Relaxed structures: P-3m1 SrMg2As2(0001) on Pmn21 Cu2CdGeS4(010)

6 cells of SrMg2As2(0001) on 2 of Cu2CdGeS4(010), with [1-100] along [100]; the film is strained by +0.5% and −4.9% in the plane and +1.5% along its normal. The learned potential PET-MAD placed the film on the substrate, for up to three pairs of terminations. DFT then relaxed up to 6 Å on each side of the interface, with the rest of the substrate held and the rest of the film rigid, and the same atoms of each slab alone.

The interface (36 As, 16 Cd, 32 Cu, 16 Ge, 36 Mg, 64 S and 18 Sr atoms), relaxed in r2SCAN+rVV10:
218
Lattice="0 7.665 0 -12.5565 0 0 0 0 60.48" pbc="T T F"
S -11.72 1.771 6.854
S -5.442 1.771 6.854
S -11.716 5.896 6.856
S -5.438 5.896 6.856
Cu -9.647 1.886 7.601
Cu -3.368 1.886 7.601
Cu -9.644 5.775 7.605
Cu -3.366 5.775 7.605
S -8.484 7.663 7.714
S -2.206 7.663 7.714
Ge -12.503 0 7.942
Ge -6.225 0 7.942
Cd -12.449 3.834 8.118
Cd -6.17 3.834 8.118
S -8.747 3.831 8.21
S -2.468 3.831 8.21
S -11.927 0.004 10.141
S -5.648 0.004 10.141
Cd -9.377 7.664 10.145
Cd -3.099 7.664 10.145
Ge -9.383 3.832 10.366
Ge -3.105 3.832 10.366
S -11.614 3.834 10.528
S -5.336 3.834 10.528
Cu -12.527 1.886 11.276
Cu -6.249 1.886 11.276
Cu -12.528 5.787 11.274
Cu -6.25 5.787 11.274
S -8.525 2.065 11.414
S -2.246 2.065 11.414
S -8.525 5.601 11.414
S -2.246 5.601 11.414
S -11.664 1.768 13.408
S -5.385 1.768 13.408
S -11.664 5.897 13.408
S -5.385 5.897 13.408
Cu -9.395 1.925 13.546
Cu -3.117 1.925 13.546
Cu -9.395 5.74 13.546
Cu -3.117 5.74 13.546
S -8.455 0 14.326
S -2.177 0 14.326
Ge -12.494 0 14.502
Ge -6.216 0 14.502
Cd -12.51 3.833 14.641
Cd -6.231 3.833 14.641
S -8.772 3.833 14.661
S -2.494 3.833 14.661
S -11.911 0 16.669
Cd -9.371 0 16.689
S -5.633 0 16.669
Cd -3.092 0 16.689
Ge -9.355 3.833 16.828
Ge -3.076 3.833 16.828
S -11.594 3.833 17.004
S -5.316 3.833 17.004
Cu -12.534 1.908 17.785
Cu -6.256 1.908 17.785
Cu -12.534 5.757 17.785
Cu -6.256 5.757 17.785
S -8.525 2.065 17.923
S -2.246 2.065 17.923
S -8.525 5.601 17.923
S -2.246 5.601 17.923
S -11.664 1.768 19.917
S -5.385 1.768 19.917
S -11.664 5.897 19.917
S -5.385 5.897 19.917
Cu -9.395 1.925 20.055
Cu -3.117 1.925 20.055
Cu -9.395 5.74 20.055
Cu -3.117 5.74 20.055
S -8.455 0 20.835
S -2.177 0 20.835
Ge -12.494 0 21.011
Ge -6.216 0 21.011
Cd -12.51 3.833 21.15
S -8.772 3.833 21.17
Cd -6.231 3.833 21.15
S -2.494 3.833 21.17
S -11.911 0 23.179
Cd -9.371 0 23.198
S -5.633 0 23.179
Cd -3.092 0 23.198
Ge -9.355 3.833 23.337
Ge -3.076 3.833 23.337
S -11.594 3.833 23.514
S -5.316 3.833 23.514
Cu -12.534 1.908 24.294
Cu -6.256 1.908 24.294
Cu -12.534 5.757 24.294
Cu -6.256 5.757 24.294
S -8.525 2.065 24.432
S -2.246 2.065 24.432
S -8.525 5.601 24.432
S -2.246 5.601 24.432
S -5.374 1.745 26.419
S -11.692 1.799 26.437
S -11.676 5.873 26.428
S -5.391 5.88 26.416
Cu -9.422 1.898 26.543
Cu -3.099 1.957 26.567
Cu -9.4 5.716 26.555
Cu -3.125 5.754 26.551
S -2.179 0.009 27.325
S -8.463 7.648 27.313
Ge -6.223 7.647 27.519
Ge -12.494 7.66 27.495
Cd -6.334 3.809 27.55
S -2.442 3.871 27.643
S -8.868 3.799 27.708
Cd -12.452 3.85 27.797
S -11.804 7.647 29.645
Cd -3.211 7.65 29.639
Cd -9.233 0.129 29.706
S -5.708 7.64 29.689
Ge -3.02 3.888 29.799
S -5.26 3.598 29.866
Ge -9.408 3.837 29.905
S -11.615 3.994 30.235
Cu -6.292 5.524 30.19
Cu -12.524 1.989 30.313
S -2.167 2.03 30.733
S -8.442 5.641 30.822
S -2.381 5.675 31.014
S -8.485 2.15 31.05
Cu -0.446 6.95 31.459
Cu -6.516 3.356 31.718
Mg -9.976 1.483 33.15
Mg -1.866 1.478 33.229
Mg -12.203 4.945 33.2
Mg -3.71 5.21 33.234
Mg -8.143 5.232 33.323
Mg -5.939 1.215 33.364
As -12.194 0.012 33.535
As -5.921 3.865 33.913
As -3.826 0.022 34.09
As -8.059 0.039 34.15
As -10.13 3.861 34.206
As -1.738 3.865 34.242
Sr -10.15 6.394 36.027
Sr -5.937 6.407 36.038
Sr -1.746 6.401 36.02
Sr -12.219 2.582 36.057
Sr -8.043 2.562 36.062
Sr -3.844 2.555 36.051
As -10.138 1.27 38.007
As -5.944 1.28 38.019
As -1.754 1.27 38.007
As -12.225 5.118 38.017
As -8.039 5.113 38.005
As -3.854 5.111 38.003
Mg -10.132 3.788 38.834
Mg -5.946 3.788 38.834
Mg -1.761 3.788 38.834
Mg -12.225 7.62 38.834
Mg -8.039 7.62 38.834
Mg -3.853 7.62 38.834
Mg -10.132 1.292 40.736
Mg -5.946 1.292 40.736
Mg -1.761 1.292 40.736
Mg -12.224 5.124 40.736
Mg -8.039 5.124 40.736
Mg -3.853 5.124 40.736
As -10.131 3.809 41.559
As -5.946 3.809 41.559
As -1.76 3.809 41.559
As -12.224 7.642 41.559
As -8.039 7.642 41.559
As -3.853 7.642 41.559
Sr -12.224 2.54 43.532
Sr -8.039 2.54 43.532
Sr -3.853 2.54 43.532
Sr -10.132 6.372 43.532
Sr -5.946 6.372 43.532
Sr -1.76 6.372 43.532
As -10.131 1.27 45.506
As -5.946 1.27 45.506
As -1.76 1.27 45.506
As -12.224 5.103 45.506
As -8.038 5.103 45.506
As -3.853 5.103 45.506
Mg -10.132 3.788 46.33
Mg -5.946 3.788 46.33
Mg -1.761 3.788 46.33
Mg -12.225 7.62 46.33
Mg -8.039 7.62 46.33
Mg -3.853 7.62 46.33
Mg -10.132 1.292 48.232
Mg -5.946 1.292 48.232
Mg -1.761 1.292 48.232
Mg -12.224 5.124 48.232
Mg -8.039 5.124 48.232
Mg -3.853 5.124 48.232
As -10.131 3.809 49.056
As -5.946 3.809 49.056
As -1.76 3.809 49.056
As -12.224 7.642 49.056
As -8.039 7.642 49.056
As -3.853 7.642 49.056
Sr -12.224 2.529 51.01
Sr -8.038 2.529 51.01
Sr -3.853 2.529 51.01
Sr -10.131 6.361 51.01
Sr -5.946 6.361 51.01
Sr -1.76 6.361 51.01
As -10.134 1.257 53.045
As -5.948 1.257 53.045
As -1.763 1.257 53.045
As -12.227 5.09 53.045
As -8.041 5.09 53.045
As -3.856 5.09 53.045
Mg -10.135 3.773 53.689
Mg -5.95 3.773 53.689
Mg -1.764 3.773 53.689
Mg -12.228 7.605 53.689
Mg -8.043 7.605 53.689
Mg -3.857 7.605 53.689

The strained slab of P-3m1 SrMg2As2(0001) alone (36 As, 36 Mg and 18 Sr atoms), relaxed in r2SCAN+rVV10:
90
Lattice="0 7.665 0 -12.5565 0 0 0 0 33.6" pbc="T T F"
Mg -10.139 1.306 6.645
Mg -5.954 1.306 6.645
Mg -1.769 1.306 6.647
Mg -12.232 5.139 6.646
Mg -8.046 5.139 6.644
Mg -3.861 5.139 6.647
As -10.139 3.82 7.287
As -5.954 3.82 7.287
As -1.767 3.82 7.291
As -12.232 7.653 7.288
As -8.046 7.652 7.287
As -3.86 7.653 7.29
Sr -3.86 2.549 9.322
Sr -12.23 2.552 9.32
Sr -8.046 2.552 9.321
Sr -10.138 6.385 9.322
Sr -5.953 6.384 9.321
Sr -1.767 6.384 9.323
As -10.136 1.264 11.273
As -5.951 1.263 11.273
As -1.765 1.263 11.274
As -12.229 5.096 11.273
As -8.044 5.096 11.273
As -3.858 5.096 11.273
Mg -10.136 3.776 12.101
Mg -5.95 3.776 12.101
Mg -1.765 3.776 12.101
Mg -12.229 7.608 12.101
Mg -8.043 7.608 12.101
Mg -3.858 7.608 12.101
Mg -10.136 1.28 14.002
Mg -5.95 1.28 14.002
Mg -1.765 1.28 14.002
Mg -12.228 5.112 14.002
Mg -8.043 5.112 14.002
Mg -3.857 5.112 14.002
As -10.136 3.797 14.826
As -5.95 3.797 14.826
As -1.764 3.797 14.826
As -12.228 7.63 14.826
As -8.043 7.63 14.826
As -3.857 7.63 14.826
Sr -12.228 2.528 16.799
Sr -8.043 2.528 16.799
Sr -3.857 2.528 16.799
Sr -10.136 6.36 16.799
Sr -5.95 6.36 16.799
Sr -1.765 6.36 16.799
As -10.135 1.258 18.773
As -5.95 1.258 18.773
As -1.764 1.258 18.773
As -12.228 5.091 18.773
As -8.043 5.091 18.773
As -3.857 5.091 18.773
Mg -10.136 3.776 19.597
Mg -5.95 3.776 19.597
Mg -1.765 3.776 19.597
Mg -12.229 7.608 19.597
Mg -8.043 7.608 19.597
Mg -3.858 7.608 19.597
Mg -10.136 1.28 21.499
Mg -5.95 1.28 21.499
Mg -1.765 1.28 21.499
Mg -12.228 5.112 21.499
Mg -8.043 5.112 21.499
Mg -3.857 5.112 21.499
As -10.136 3.797 22.322
As -5.95 3.797 22.322
As -1.764 3.797 22.322
As -12.228 7.63 22.322
As -8.043 7.63 22.322
As -3.857 7.63 22.322
Sr -12.228 2.517 24.277
Sr -8.043 2.517 24.277
Sr -3.857 2.517 24.277
Sr -10.135 6.349 24.277
Sr -5.95 6.349 24.277
Sr -1.764 6.349 24.277
As -10.138 1.245 26.312
As -5.952 1.245 26.312
As -1.767 1.245 26.312
As -12.231 5.077 26.312
As -8.045 5.077 26.312
As -3.86 5.077 26.312
Mg -10.139 3.76 26.956
Mg -5.954 3.76 26.956
Mg -1.768 3.76 26.956
Mg -12.232 7.593 26.956
Mg -8.047 7.593 26.956
Mg -3.861 7.593 26.956
